Relaxed surfaces of ScInTe3 (R3m)

Miller indices refer to the conventional cell with roughly a = 4.2 Å, c = 32.8 Å. A slab's termination, or an adsorbate's site, needn't be the most stable one. Unless it was free, the lattice is the bulk crystal's, which may come from another functional.

A (10-17) slab (10 In, 10 Sc and 30 Te atoms), relaxed in r2SCAN with the first 20 atoms held:
50
Lattice="8.6291 0 0 -2.1573 13.7045 0 0 0 29.3144" pbc="T T F"
Te 2.157 12.988 12.08
Te 6.472 12.988 12.08
Te 2.157 8.974 12.16
Te 6.472 8.974 12.16
Sc 0 10.903 12.184
Sc 4.315 10.903 12.184
In 2.157 3.779 13.216
In 6.472 3.779 13.216
Te 0 5.602 13.327
Te 4.315 5.602 13.327
Te 2.157 1.66 14.963
Te 6.472 1.66 14.963
Te 0 11.352 15.043
Te 4.315 11.352 15.043
Sc 2.157 13.28 15.067
Sc 6.472 13.28 15.067
In 0 6.156 16.099
In 4.315 6.156 16.099
Te 2.157 7.979 16.21
Te 6.472 7.979 16.21
Te 4.611 0.714 7.484
Te 8.326 0.715 7.487
In -0.004 13.416 7.662
Te 0.002 8.452 7.862
Te 4.317 6.916 8.87
Te -0.007 10.903 9.152
Te 4.312 11.034 9.184
Sc 2.507 8.914 9.392
Sc 6.123 8.918 9.391
In -0.044 1.338 10.213
In 4.355 1.34 10.207
Te 2.154 3.13 10.449
Te 6.472 3.204 10.444
Te 0 3.888 17.625
Te 4.315 3.869 17.61
Te 6.472 13.627 17.94
Te 2.159 13.655 17.94
Sc 2.123 1.841 17.953
Sc 6.507 1.844 17.962
In 2.154 8.507 19.083
In 6.471 8.533 19.135
Te 0.019 10.239 19.353
Te 4.291 10.234 19.365
Sc 0.005 4.322 20.404
Sc 4.307 4.33 20.378
Te 6.473 6.249 20.743
Te 2.152 6.25 20.736
Te 2.165 2.389 20.785
Te 6.462 2.398 20.791
In 2.151 12.25 20.811
